Relaxed structures from a DFT study of Ti at the Σ13 (31-40)[0001] symmetric tilt grain boundary in hcp Ru

They can include metastable forms and reference structures, such as a clean host or a free molecule. Learned potentials proposed many of the starting structures, and made any amorphous part.

A periodic cell (Ru143Ti), relaxed in r2SCAN with the first 24 atoms held:
144
Lattice="8.5247 0 0 4.2623 9.7498 0 0 0 23.9904" pbc="T T T"
Ru 3.197 2.252 0.565
Ru 7.459 2.252 0.565
Ru 5.328 8.077 0.669
Ru 9.591 8.077 0.669
Ru 7.459 9.561 0.87
Ru 11.722 9.561 0.87
Ru 5.328 5.434 0.982
Ru 9.591 5.434 0.982
Ru 3.197 6.902 1.822
Ru 7.459 6.902 1.822
Ru 5.328 2.799 1.96
Ru 9.591 2.799 1.96
Ru 5.328 7.674 22.031
Ru 9.591 7.674 22.031
Ru 3.197 2.027 22.169
Ru 7.459 2.027 22.169
Ru 1.066 0.559 23.008
Ru 5.328 0.559 23.008
Ru 3.197 4.686 23.12
Ru 7.459 4.686 23.12
Ru 5.328 3.202 23.321
Ru 9.591 3.202 23.321
Ru 3.197 7.127 23.426
Ru 7.459 7.127 23.426
Ru 3.197 4.312 2.217
Ru 7.46 4.312 2.217
Ru 1.066 0.19 2.48
Ru 5.328 0.19 2.48
Ru 3.198 1.633 3.038
Ru 7.46 1.633 3.04
Ru 5.328 7.283 3.234
Ru 9.591 7.283 3.233
Ru 7.46 8.791 3.574
Ru 11.722 8.791 3.573
Ru 5.329 4.68 3.743
Ru 9.591 4.68 3.743
Ru 3.198 6.146 4.316
Ru 7.46 6.147 4.318
Ru 1.067 2.044 4.528
Ru 5.328 2.045 4.528
Ru 3.198 3.549 4.86
Ru 7.46 3.548 4.858
Ru 5.332 9.183 5.074
Ru 9.59 9.183 5.074
Ru 3.197 0.917 5.619
Ru 7.46 0.915 5.62
Ru 5.328 6.547 5.815
Ru 9.591 6.547 5.816
Ru 7.461 8.052 6.172
Ru 11.723 8.053 6.172
Ru 5.329 3.937 6.372
Ru 9.593 3.937 6.372
Ru 3.198 5.422 6.917
Ru 7.46 5.418 6.913
Ru 1.066 1.308 7.129
Ru 5.331 1.308 7.13
Ru 3.199 2.807 7.463
Ru 7.461 2.809 7.463
Ru 5.33 8.46 7.674
Ru 9.591 8.461 7.674
Ru 3.198 0.171 8.243
Ru 7.461 0.166 8.213
Ru 5.327 5.806 8.41
Ru 9.595 5.806 8.41
Ru 7.461 7.311 8.749
Ru 11.723 7.328 8.753
Ru 5.332 3.218 8.956
Ru 9.59 3.218 8.955
Ru 3.199 4.662 9.506
Ru 7.461 4.662 9.513
Ru 1.075 0.521 9.78
Ru 5.322 0.522 9.78
Ru 7.462 2.027 10.036
Ru 3.199 2.057 10.038
Ru 5.358 7.699 10.166
Ru 9.565 7.699 10.166
Ru 7.461 9.181 11.013
Ru 5.334 5.043 11.126
Ru 9.588 5.043 11.127
Ti 11.723 9.168 11.25
Ru 3.198 6.519 11.321
Ru 7.46 6.53 11.342
Ru 5.339 2.604 11.425
Ru 9.584 2.604 11.425
Ru 5.33 7.489 12.556
Ru 9.591 7.49 12.556
Ru 3.199 1.694 12.661
Ru 7.461 1.702 12.687
Ru 1.088 0.194 12.876
Ru 5.309 0.194 12.875
Ru 3.197 4.327 12.997
Ru 7.46 4.352 12.991
Ru 5.325 2.864 13.819
Ru 9.597 2.864 13.819
Ru 3.199 6.975 13.941
Ru 7.461 6.96 13.963
Ru 5.323 5.452 14.221
Ru 9.597 5.452 14.221
Ru 7.461 9.57 14.495
Ru 11.723 9.577 14.476
Ru 5.326 8.124 15.033
Ru 9.595 8.124 15.033
Ru 3.198 2.468 15.236
Ru 7.46 2.471 15.242
Ru 1.062 0.969 15.577
Ru 5.333 0.969 15.577
Ru 3.197 5.078 15.745
Ru 7.46 5.076 15.742
Ru 5.329 3.603 16.321
Ru 9.591 3.603 16.321
Ru 7.46 7.705 16.528
Ru 11.723 7.705 16.525
Ru 5.328 6.203 16.859
Ru 9.591 6.203 16.858
Ru 3.197 0.566 17.073
Ru 7.459 0.566 17.082
Ru 5.328 8.831 17.619
Ru 9.592 8.831 17.619
Ru 3.198 3.197 17.817
Ru 7.46 3.197 17.82
Ru 1.068 1.691 18.176
Ru 5.327 1.691 18.176
Ru 3.198 5.809 18.37
Ru 7.46 5.807 18.371
Ru 5.329 4.324 18.917
Ru 9.592 4.324 18.917
Ru 7.46 8.436 19.133
Ru 11.723 8.436 19.132
Ru 5.329 6.934 19.46
Ru 9.591 6.934 19.46
Ru 3.197 1.284 19.671
Ru 7.46 1.284 19.671
Ru 5.329 9.564 20.249
Ru 9.591 9.565 20.25
Ru 3.198 3.924 20.417
Ru 7.46 3.925 20.417
Ru 1.066 2.418 20.756
Ru 5.328 2.419 20.755
Ru 7.46 6.517 20.95
Ru 3.197 6.516 20.95
Ru 5.328 5.071 21.511
Ru 9.591 5.071 21.512
Ru 7.46 9.19 21.776
Ru 11.722 9.189 21.776

A periodic cell (Ru143Ti), relaxed in r2SCAN with the first 24 atoms held:
144
Lattice="8.5247 0 0 4.2623 9.7498 0 0 0 23.9904" pbc="T T T"
Ru 3.197 2.252 0.565
Ru 7.459 2.252 0.565
Ru 5.328 8.077 0.669
Ru 9.591 8.077 0.669
Ru 7.459 9.561 0.87
Ru 11.722 9.561 0.87
Ru 5.328 5.434 0.982
Ru 9.591 5.434 0.982
Ru 3.197 6.902 1.822
Ru 7.459 6.902 1.822
Ru 5.328 2.799 1.96
Ru 9.591 2.799 1.96
Ru 5.328 7.674 22.031
Ru 9.591 7.674 22.031
Ru 3.197 2.027 22.169
Ru 7.459 2.027 22.169
Ru 1.066 0.559 23.008
Ru 5.328 0.559 23.008
Ru 3.197 4.686 23.12
Ru 7.459 4.686 23.12
Ru 5.328 3.202 23.321
Ru 9.591 3.202 23.321
Ru 3.197 7.127 23.426
Ru 7.459 7.127 23.426
Ru 3.198 4.312 2.214
Ru 7.459 4.312 2.214
Ru 1.066 0.19 2.48
Ru 5.328 0.189 2.482
Ru 3.198 1.633 3.038
Ru 7.46 1.634 3.038
Ru 5.328 7.281 3.235
Ru 9.591 7.283 3.238
Ru 7.459 8.791 3.577
Ru 11.723 8.791 3.577
Ru 5.329 4.68 3.745
Ru 9.591 4.681 3.738
Ru 3.199 6.148 4.321
Ru 7.459 6.148 4.321
Ru 1.066 2.047 4.527
Ru 5.329 2.048 4.53
Ru 7.461 3.55 4.86
Ru 3.196 3.55 4.86
Ru 5.329 9.187 5.075
Ru 9.592 9.185 5.074
Ru 3.198 0.918 5.618
Ru 7.459 0.919 5.618
Ru 5.328 6.549 5.818
Ru 9.591 6.549 5.818
Ru 7.458 8.055 6.176
Ru 11.726 8.055 6.176
Ru 5.33 3.94 6.375
Ru 9.592 3.944 6.375
Ru 3.199 5.419 6.919
Ru 7.457 5.419 6.919
Ru 1.067 1.306 7.126
Ru 5.329 1.311 7.132
Ru 3.197 2.813 7.463
Ru 7.461 2.814 7.463
Ru 5.329 8.461 7.677
Ru 9.592 8.454 7.67
Ru 3.202 0.175 8.24
Ru 7.455 0.175 8.239
Ru 5.328 5.819 8.422
Ru 9.592 5.818 8.417
Ru 7.463 7.316 8.758
Ru 11.719 7.316 8.759
Ru 9.592 3.218 8.945
Ru 5.329 3.215 8.961
Ru 7.453 4.672 9.548
Ru 3.206 4.672 9.551
Ru 1.067 0.531 9.744
Ru 5.33 0.556 9.767
Ru 3.196 2.05 10.023
Ru 7.463 2.051 10.023
Ru 5.33 7.709 10.171
Ru 9.592 7.713 10.167
Ru 7.468 9.209 11.005
Ru 11.715 9.21 11.005
Ti 9.592 5.029 11.246
Ru 5.33 5.1 11.153
Ru 3.209 6.576 11.342
Ru 7.451 6.577 11.34
Ru 5.33 2.609 11.427
Ru 9.593 2.593 11.409
Ru 5.33 7.501 12.568
Ru 9.592 7.536 12.563
Ru 3.196 1.677 12.668
Ru 7.464 1.678 12.669
Ru 1.067 0.187 12.876
Ru 5.33 0.217 12.864
Ru 3.236 4.309 12.928
Ru 7.422 4.31 12.927
Ru 5.329 2.842 13.82
Ru 9.593 2.886 13.797
Ru 3.192 6.955 13.958
Ru 7.468 6.955 13.958
Ru 5.329 5.449 14.219
Ru 9.592 5.455 14.227
Ru 7.464 9.561 14.48
Ru 11.72 9.561 14.48
Ru 5.33 8.122 15.036
Ru 9.592 8.112 15.052
Ru 3.193 2.47 15.228
Ru 7.465 2.471 15.228
Ru 1.066 0.969 15.563
Ru 5.329 0.963 15.577
Ru 3.199 5.07 15.746
Ru 7.459 5.07 15.746
Ru 5.329 3.598 16.314
Ru 9.592 3.604 16.317
Ru 7.458 7.703 16.532
Ru 11.726 7.703 16.532
Ru 5.329 6.197 16.859
Ru 9.591 6.203 16.867
Ru 3.196 0.565 17.07
Ru 7.461 0.566 17.07
Ru 5.329 8.832 17.62
Ru 9.591 8.83 17.623
Ru 3.197 3.194 17.814
Ru 7.461 3.194 17.814
Ru 1.067 1.69 18.172
Ru 5.329 1.689 18.173
Ru 3.199 5.804 18.368
Ru 7.459 5.804 18.368
Ru 5.329 4.321 18.915
Ru 9.592 4.32 18.916
Ru 7.46 8.435 19.131
Ru 11.723 8.435 19.131
Ru 5.329 6.933 19.459
Ru 9.591 6.93 19.459
Ru 3.197 1.283 19.669
Ru 7.46 1.283 19.669
Ru 5.329 9.563 20.249
Ru 9.591 9.563 20.249
Ru 3.199 3.922 20.416
Ru 7.46 3.922 20.416
Ru 1.066 2.417 20.755
Ru 5.328 2.417 20.755
Ru 3.197 6.516 20.95
Ru 7.459 6.516 20.95
Ru 5.329 5.07 21.51
Ru 9.591 5.069 21.51
Ru 7.46 9.189 21.776
Ru 11.722 9.189 21.776

A periodic cell (Ru143Ti), relaxed in r2SCAN with the first 24 atoms held:
144
Lattice="8.5247 0 0 4.2623 9.7498 0 0 0 23.9904" pbc="T T T"
Ru 3.197 2.252 0.565
Ru 7.459 2.252 0.565
Ru 5.328 8.077 0.669
Ru 9.591 8.077 0.669
Ru 7.459 9.561 0.87
Ru 11.722 9.561 0.87
Ru 5.328 5.434 0.982
Ru 9.591 5.434 0.982
Ru 3.197 6.902 1.822
Ru 7.459 6.902 1.822
Ru 5.328 2.799 1.96
Ru 9.591 2.799 1.96
Ru 5.328 7.674 22.031
Ru 9.591 7.674 22.031
Ru 3.197 2.027 22.169
Ru 7.459 2.027 22.169
Ru 1.066 0.559 23.008
Ru 5.328 0.559 23.008
Ru 3.197 4.686 23.12
Ru 7.459 4.686 23.12
Ru 5.328 3.202 23.321
Ru 9.591 3.202 23.321
Ru 3.197 7.127 23.426
Ru 7.459 7.127 23.426
Ru 3.197 4.311 2.211
Ru 7.459 4.312 2.213
Ru 1.066 0.189 2.481
Ru 5.328 0.189 2.481
Ru 3.198 1.629 3.036
Ru 7.46 1.632 3.038
Ru 5.328 7.28 3.232
Ru 9.591 7.281 3.232
Ru 7.46 8.79 3.577
Ru 11.722 8.791 3.573
Ru 5.33 4.677 3.743
Ru 9.589 4.677 3.743
Ru 3.198 6.144 4.322
Ru 7.46 6.144 4.321
Ru 1.067 2.042 4.529
Ru 5.328 2.042 4.529
Ru 3.198 3.545 4.861
Ru 7.46 3.544 4.863
Ru 5.33 9.181 5.076
Ru 9.592 9.181 5.076
Ru 3.197 0.914 5.625
Ru 7.46 0.912 5.618
Ru 5.326 6.546 5.818
Ru 9.593 6.547 5.818
Ru 7.461 8.046 6.174
Ru 11.723 8.05 6.178
Ru 5.324 3.938 6.378
Ru 9.597 3.939 6.378
Ru 3.198 5.411 6.891
Ru 7.46 5.414 6.908
Ru 1.069 1.302 7.128
Ru 5.328 1.301 7.129
Ru 7.461 2.807 7.448
Ru 3.198 2.813 7.464
Ru 5.327 8.45 7.676
Ru 9.594 8.45 7.677
Ru 3.198 0.159 8.241
Ru 7.461 0.172 8.246
Ru 5.339 5.8 8.417
Ru 9.582 5.8 8.417
Ru 3.199 7.297 8.764
Ru 7.46 7.32 8.767
Ru 5.364 3.207 8.951
Ru 9.558 3.206 8.951
Ru 7.461 4.668 9.524
Ti 3.198 4.642 9.681
Ru 1.054 0.534 9.772
Ru 5.343 0.535 9.771
Ru 3.198 2.001 10.013
Ru 7.461 2.063 10.055
Ru 5.317 7.689 10.168
Ru 9.605 7.689 10.167
Ru 7.46 9.179 11.001
Ru 11.723 9.194 11.03
Ru 5.388 5.069 11.195
Ru 9.534 5.069 11.194
Ru 7.46 6.571 11.328
Ru 5.276 2.613 11.412
Ru 9.645 2.613 11.412
Ru 3.198 6.55 11.355
Ru 7.46 1.703 12.649
Ru 5.337 7.525 12.565
Ru 9.585 7.525 12.565
Ru 3.198 1.679 12.675
Ru 1.063 0.221 12.859
Ru 5.333 0.221 12.859
Ru 3.197 4.329 12.98
Ru 7.461 4.347 13.032
Ru 5.335 2.862 13.808
Ru 9.586 2.862 13.809
Ru 3.199 6.971 13.964
Ru 7.461 6.974 13.964
Ru 5.329 5.459 14.214
Ru 9.592 5.459 14.214
Ru 7.46 9.573 14.477
Ru 11.723 9.577 14.47
Ru 5.329 8.125 15.045
Ru 9.593 8.125 15.045
Ru 3.198 2.475 15.23
Ru 7.46 2.478 15.225
Ru 1.065 0.973 15.569
Ru 5.33 0.973 15.569
Ru 3.198 5.078 15.742
Ru 7.46 5.084 15.743
Ru 5.328 3.608 16.315
Ru 9.593 3.608 16.315
Ru 7.46 7.706 16.534
Ru 11.723 7.71 16.53
Ru 5.328 6.208 16.863
Ru 9.592 6.208 16.863
Ru 3.197 0.569 17.071
Ru 7.459 0.571 17.071
Ru 5.329 8.835 17.62
Ru 9.591 8.835 17.62
Ru 3.198 3.199 17.814
Ru 7.46 3.2 17.813
Ru 1.066 1.694 18.171
Ru 5.329 1.694 18.171
Ru 3.198 5.809 18.37
Ru 7.46 5.809 18.372
Ru 5.33 4.325 18.916
Ru 9.592 4.324 18.916
Ru 7.46 8.44 19.132
Ru 11.723 8.439 19.131
Ru 5.329 6.937 19.461
Ru 9.591 6.936 19.461
Ru 3.198 1.288 19.668
Ru 7.46 1.288 19.667
Ru 5.329 9.567 20.251
Ru 9.591 9.567 20.251
Ru 3.198 3.925 20.415
Ru 7.46 3.925 20.415
Ru 1.066 2.42 20.755
Ru 5.329 2.42 20.754
Ru 3.197 6.519 20.95
Ru 7.46 6.519 20.951
Ru 5.328 5.071 21.511
Ru 9.591 5.071 21.511
Ru 7.46 9.19 21.778
Ru 11.722 9.19 21.778

A periodic cell (Ru143Ti), relaxed in r2SCAN with the first 24 atoms held:
144
Lattice="8.5247 0 0 4.2623 9.7498 0 0 0 23.9904" pbc="T T T"
Ru 3.197 2.252 0.565
Ru 7.459 2.252 0.565
Ru 5.328 8.077 0.669
Ru 9.591 8.077 0.669
Ru 7.459 9.561 0.87
Ru 11.722 9.561 0.87
Ru 5.328 5.434 0.982
Ru 9.591 5.434 0.982
Ru 3.197 6.902 1.822
Ru 7.459 6.902 1.822
Ru 5.328 2.799 1.96
Ru 9.591 2.799 1.96
Ru 5.328 7.674 22.031
Ru 9.591 7.674 22.031
Ru 3.197 2.027 22.169
Ru 7.459 2.027 22.169
Ru 1.066 0.559 23.008
Ru 5.328 0.559 23.008
Ru 3.197 4.686 23.12
Ru 7.459 4.686 23.12
Ru 5.328 3.202 23.321
Ru 9.591 3.202 23.321
Ru 3.197 7.127 23.426
Ru 7.459 7.127 23.426
Ru 3.198 4.312 2.216
Ru 7.459 4.312 2.216
Ru 1.066 0.192 2.475
Ru 5.328 0.191 2.48
Ru 3.197 1.636 3.039
Ru 7.46 1.636 3.039
Ru 5.328 7.288 3.233
Ru 9.591 7.288 3.236
Ru 7.46 8.794 3.576
Ru 11.723 8.794 3.576
Ru 5.329 4.685 3.741
Ru 9.591 4.686 3.738
Ru 3.199 6.152 4.318
Ru 7.459 6.151 4.318
Ru 1.067 2.048 4.532
Ru 5.328 2.05 4.53
Ru 3.199 3.554 4.859
Ru 7.458 3.553 4.859
Ru 5.329 9.19 5.077
Ru 9.592 9.188 5.078
Ru 3.198 0.92 5.622
Ru 7.46 0.92 5.621
Ru 5.328 6.556 5.815
Ru 9.591 6.556 5.814
Ru 7.459 8.061 6.176
Ru 11.724 8.061 6.176
Ru 5.33 3.942 6.373
Ru 9.592 3.943 6.368
Ru 3.198 5.429 6.912
Ru 7.46 5.429 6.912
Ru 1.067 1.327 7.122
Ru 5.329 1.323 7.132
Ru 3.195 2.81 7.467
Ru 7.463 2.809 7.467
Ru 5.33 8.471 7.67
Ru 9.592 8.456 7.677
Ru 3.213 0.19 8.249
Ru 7.446 0.19 8.248
Ru 5.33 5.817 8.4
Ru 9.592 5.821 8.407
Ru 3.205 7.33 8.755
Ru 7.454 7.33 8.756
Ru 5.329 3.229 8.946
Ru 9.592 3.241 8.939
Ru 3.198 4.684 9.502
Ru 7.462 4.684 9.502
Ru 5.33 0.557 9.794
Ti 1.067 0.489 9.885
Ru 3.208 2.078 10.052
Ru 7.452 2.078 10.052
Ru 5.329 7.69 10.171
Ru 9.592 7.694 10.166
Ru 5.33 5.047 11.12
Ru 9.592 5.067 11.105
Ru 7.508 9.166 11.066
Ru 11.676 9.167 11.067
Ru 3.202 6.533 11.327
Ru 7.457 6.532 11.327
Ru 5.33 2.618 11.438
Ru 9.592 2.625 11.429
Ru 5.33 7.493 12.562
Ru 9.592 7.498 12.555
Ru 3.192 1.675 12.665
Ru 7.467 1.675 12.665
Ru 1.067 0.177 12.903
Ru 5.33 0.205 12.893
Ru 3.193 4.322 12.979
Ru 7.465 4.322 12.979
Ru 9.592 2.847 13.82
Ru 5.33 2.852 13.823
Ru 3.197 6.954 13.955
Ru 7.463 6.954 13.955
Ru 5.329 5.442 14.214
Ru 9.591 5.439 14.215
Ru 7.461 9.559 14.481
Ru 11.722 9.559 14.481
Ru 5.33 8.11 15.043
Ru 9.592 8.114 15.038
Ru 3.199 2.463 15.235
Ru 7.46 2.462 15.235
Ru 1.067 0.957 15.575
Ru 5.329 0.958 15.576
Ru 3.198 5.065 15.74
Ru 7.46 5.065 15.741
Ru 5.329 3.596 16.321
Ru 9.591 3.597 16.321
Ru 7.461 7.697 16.529
Ru 11.722 7.697 16.529
Ru 5.328 6.193 16.858
Ru 9.591 6.195 16.857
Ru 3.197 0.559 17.076
Ru 7.46 0.559 17.075
Ru 5.329 8.825 17.62
Ru 9.591 8.825 17.619
Ru 3.198 3.192 17.816
Ru 7.46 3.192 17.816
Ru 1.067 1.684 18.174
Ru 5.329 1.686 18.176
Ru 3.198 5.802 18.371
Ru 7.46 5.802 18.371
Ru 5.33 4.319 18.916
Ru 9.592 4.319 18.916
Ru 7.46 8.432 19.131
Ru 11.723 8.432 19.131
Ru 5.329 6.929 19.461
Ru 9.591 6.93 19.46
Ru 3.197 1.28 19.671
Ru 7.46 1.281 19.671
Ru 5.329 9.562 20.249
Ru 9.591 9.561 20.248
Ru 3.198 3.921 20.416
Ru 7.46 3.921 20.416
Ru 1.066 2.416 20.756
Ru 5.328 2.415 20.757
Ru 3.197 6.514 20.951
Ru 7.46 6.514 20.951
Ru 5.328 5.069 21.511
Ru 9.591 5.069 21.511
Ru 7.46 9.189 21.776
Ru 11.722 9.189 21.776

A periodic cell (Ru143Ti), relaxed in r2SCAN with the first 24 atoms held:
144
Lattice="8.5247 0 0 4.2623 9.7498 0 0 0 23.9904" pbc="T T T"
Ru 3.197 2.252 0.565
Ru 7.459 2.252 0.565
Ru 5.328 8.077 0.669
Ru 9.591 8.077 0.669
Ru 7.459 9.561 0.87
Ru 11.722 9.561 0.87
Ru 5.328 5.434 0.982
Ru 9.591 5.434 0.982
Ru 3.197 6.902 1.822
Ru 7.459 6.902 1.822
Ru 5.328 2.799 1.96
Ru 9.591 2.799 1.96
Ru 5.328 7.674 22.031
Ru 9.591 7.674 22.031
Ru 3.197 2.027 22.169
Ru 7.459 2.027 22.169
Ru 1.066 0.559 23.008
Ru 5.328 0.559 23.008
Ru 3.197 4.686 23.12
Ru 7.459 4.686 23.12
Ru 5.328 3.202 23.321
Ru 9.591 3.202 23.321
Ru 3.197 7.127 23.426
Ru 7.459 7.127 23.426
Ru 3.196 4.313 2.221
Ru 7.461 4.313 2.221
Ru 1.066 0.189 2.482
Ru 5.329 0.188 2.483
Ru 3.198 1.632 3.04
Ru 7.46 1.632 3.04
Ru 5.328 7.282 3.238
Ru 9.591 7.28 3.239
Ru 7.461 8.789 3.578
Ru 11.722 8.789 3.578
Ru 5.329 4.678 3.748
Ru 9.592 4.677 3.755
Ru 3.199 6.145 4.326
Ru 7.459 6.145 4.326
Ru 1.067 2.044 4.531
Ru 5.329 2.045 4.534
Ru 3.198 3.546 4.86
Ru 7.46 3.546 4.86
Ru 5.33 9.183 5.077
Ru 9.592 9.184 5.08
Ru 3.196 0.917 5.626
Ru 7.461 0.917 5.626
Ru 9.591 6.547 5.822
Ru 5.329 6.551 5.827
Ru 7.461 8.054 6.177
Ru 11.723 8.054 6.177
Ru 5.33 3.941 6.371
Ru 9.592 3.933 6.38
Ru 3.196 5.416 6.926
Ru 7.461 5.417 6.926
Ru 1.067 1.309 7.149
Ru 5.33 1.308 7.139
Ru 3.202 2.813 7.47
Ru 7.457 2.813 7.47
Ru 5.329 8.462 7.677
Ru 9.591 8.454 7.674
Ru 3.202 0.17 8.242
Ru 7.456 0.17 8.242
Ru 5.329 5.807 8.428
Ru 9.592 5.807 8.433
Ru 3.198 7.314 8.758
Ru 7.462 7.313 8.758
Ru 5.329 3.242 8.958
Ru 9.592 3.232 8.963
Ru 3.188 4.662 9.555
Ru 7.472 4.663 9.555
Ru 1.067 0.506 9.773
Ru 5.33 0.52 9.778
Ru 3.229 2.039 10.035
Ru 7.431 2.039 10.035
Ru 5.33 7.704 10.175
Ru 9.593 7.705 10.173
Ru 7.456 9.207 11.011
Ru 11.726 9.206 11.011
Ru 5.33 5.06 11.134
Ru 9.592 5.095 11.167
Ru 3.207 6.558 11.333
Ru 7.452 6.559 11.333
Ru 5.33 2.606 11.421
Ti 9.592 2.62 11.417
Ru 5.33 7.491 12.562
Ru 9.593 7.507 12.562
Ru 3.248 1.678 12.664
Ru 7.412 1.678 12.665
Ru 1.067 0.178 12.864
Ru 5.33 0.167 12.873
Ru 3.192 4.343 12.935
Ru 7.465 4.343 12.935
Ru 5.329 2.879 13.812
Ru 9.592 2.873 13.775
Ru 3.197 6.956 13.962
Ru 7.463 6.956 13.961
Ru 5.329 5.445 14.217
Ru 9.591 5.447 14.204
Ru 7.459 9.559 14.478
Ru 11.723 9.559 14.479
Ru 5.329 8.122 15.035
Ru 9.591 8.117 15.042
Ru 3.201 2.467 15.216
Ru 7.456 2.467 15.215
Ru 1.066 0.966 15.545
Ru 5.328 0.967 15.567
Ru 3.193 5.063 15.739
Ru 7.464 5.063 15.739
Ru 5.329 3.598 16.319
Ru 9.591 3.59 16.31
Ru 7.46 7.701 16.527
Ru 11.723 7.701 16.527
Ru 5.328 6.196 16.852
Ru 9.591 6.195 16.854
Ru 3.194 0.566 17.063
Ru 7.462 0.566 17.063
Ru 5.328 8.829 17.617
Ru 9.591 8.828 17.615
Ru 3.197 3.191 17.813
Ru 7.46 3.191 17.813
Ru 1.066 1.687 18.169
Ru 5.328 1.688 18.168
Ru 3.198 5.803 18.363
Ru 7.46 5.804 18.363
Ru 5.329 4.321 18.912
Ru 9.591 4.317 18.9
Ru 7.46 8.434 19.13
Ru 11.722 8.434 19.13
Ru 5.329 6.932 19.457
Ru 9.591 6.929 19.457
Ru 3.197 1.28 19.667
Ru 7.46 1.28 19.667
Ru 5.329 9.561 20.246
Ru 9.591 9.562 20.247
Ru 3.196 3.921 20.41
Ru 7.462 3.921 20.411
Ru 1.066 2.415 20.751
Ru 5.329 2.416 20.753
Ru 3.196 6.514 20.948
Ru 7.46 6.514 20.948
Ru 5.328 5.068 21.509
Ru 9.591 5.069 21.51
Ru 7.46 9.19 21.774
Ru 11.722 9.19 21.774

A periodic cell (Ru143Ti), relaxed in r2SCAN with the first 24 atoms held:
144
Lattice="8.5247 0 0 4.2623 9.7498 0 0 0 23.9904" pbc="T T T"
Ru 3.197 2.252 0.565
Ru 7.459 2.252 0.565
Ru 5.328 8.077 0.669
Ru 9.591 8.077 0.669
Ru 7.459 9.561 0.87
Ru 11.722 9.561 0.87
Ru 5.328 5.434 0.982
Ru 9.591 5.434 0.982
Ru 3.197 6.902 1.822
Ru 7.459 6.902 1.822
Ru 5.328 2.799 1.96
Ru 9.591 2.799 1.96
Ru 5.328 7.674 22.031
Ru 9.591 7.674 22.031
Ru 3.197 2.027 22.169
Ru 7.459 2.027 22.169
Ru 1.066 0.559 23.008
Ru 5.328 0.559 23.008
Ru 3.197 4.686 23.12
Ru 7.459 4.686 23.12
Ru 5.328 3.202 23.321
Ru 9.591 3.202 23.321
Ru 3.197 7.127 23.426
Ru 7.459 7.127 23.426
Ru 3.197 4.314 2.215
Ru 7.459 4.314 2.215
Ru 1.066 0.192 2.478
Ru 5.328 0.192 2.484
Ru 3.196 1.638 3.044
Ru 7.461 1.639 3.044
Ru 5.328 7.291 3.238
Ru 9.591 7.29 3.233
Ru 7.458 8.795 3.575
Ru 11.724 8.795 3.575
Ru 5.329 4.687 3.743
Ru 9.591 4.686 3.741
Ru 3.197 6.157 4.322
Ru 7.46 6.157 4.322
Ru 1.066 2.061 4.537
Ru 5.328 2.057 4.53
Ru 3.198 3.558 4.86
Ru 7.46 3.558 4.86
Ru 5.329 9.199 5.077
Ru 9.591 9.192 5.077
Ru 3.199 0.927 5.624
Ru 7.458 0.927 5.624
Ru 5.328 6.562 5.821
Ru 9.591 6.564 5.824
Ru 7.459 8.068 6.176
Ru 11.724 8.068 6.177
Ru 5.329 3.953 6.374
Ru 9.591 3.962 6.38
Ru 3.199 5.435 6.914
Ru 7.457 5.435 6.914
Ru 1.067 1.31 7.135
Ru 5.329 1.314 7.137
Ru 3.199 2.819 7.462
Ru 7.459 2.82 7.462
Ru 5.329 8.48 7.677
Ru 9.592 8.479 7.671
Ru 3.202 0.181 8.267
Ru 7.455 0.181 8.268
Ru 5.329 5.81 8.418
Ru 9.592 5.795 8.409
Ru 3.216 7.322 8.768
Ru 7.443 7.323 8.768
Ru 5.329 3.238 8.954
Ru 9.591 3.233 8.959
Ru 3.195 4.695 9.501
Ru 7.463 4.695 9.501
Ru 1.067 0.583 9.769
Ru 5.33 0.597 9.78
Ru 3.194 2.083 10.038
Ru 7.466 2.084 10.038
Ru 5.329 7.721 10.175
Ti 9.591 7.828 10.175
Ru 7.402 9.216 11.047
Ru 11.779 9.217 11.044
Ru 5.33 5.04 11.113
Ru 9.592 5.088 11.089
Ru 3.251 6.534 11.328
Ru 7.407 6.534 11.328
Ru 5.33 2.622 11.44
Ru 9.593 2.64 11.441
Ru 9.594 7.48 12.533
Ru 5.33 7.518 12.566
Ru 3.197 1.679 12.669
Ru 7.463 1.679 12.67
Ru 5.33 0.177 12.833
Ru 1.067 0.209 12.889
Ru 3.199 4.309 12.977
Ru 7.458 4.309 12.976
Ru 5.329 2.836 13.823
Ru 9.592 2.845 13.825
Ru 3.205 6.944 13.947
Ru 7.456 6.944 13.947
Ru 5.329 5.432 14.207
Ru 9.591 5.431 14.201
Ru 7.467 9.549 14.468
Ru 11.717 9.55 14.468
Ru 5.33 8.107 15.039
Ru 9.592 8.093 15.026
Ru 3.197 2.453 15.236
Ru 7.461 2.453 15.236
Ru 1.066 0.947 15.572
Ru 5.329 0.944 15.57
Ru 3.197 5.061 15.736
Ru 7.461 5.061 15.736
Ru 5.329 3.591 16.316
Ru 9.591 3.593 16.32
Ru 7.46 7.692 16.525
Ru 11.723 7.692 16.525
Ru 5.328 6.19 16.855
Ru 9.591 6.191 16.854
Ru 3.198 0.552 17.07
Ru 7.459 0.553 17.07
Ru 5.329 8.822 17.618
Ru 9.591 8.818 17.607
Ru 3.198 3.187 17.815
Ru 7.46 3.187 17.815
Ru 1.066 1.681 18.174
Ru 5.329 1.679 18.171
Ru 3.197 5.797 18.367
Ru 7.46 5.797 18.367
Ru 5.329 4.315 18.915
Ru 9.592 4.314 18.914
Ru 7.462 8.428 19.127
Ru 11.721 8.428 19.127
Ru 5.329 6.926 19.458
Ru 9.591 6.925 19.457
Ru 3.198 1.276 19.669
Ru 7.459 1.276 19.669
Ru 5.329 9.558 20.247
Ru 9.591 9.56 20.248
Ru 3.198 3.919 20.414
Ru 7.46 3.919 20.415
Ru 1.066 2.412 20.754
Ru 5.329 2.413 20.753
Ru 3.197 6.513 20.95
Ru 7.459 6.513 20.949
Ru 5.328 5.068 21.51
Ru 9.591 5.068 21.509
Ru 7.46 9.188 21.775
Ru 11.722 9.188 21.775
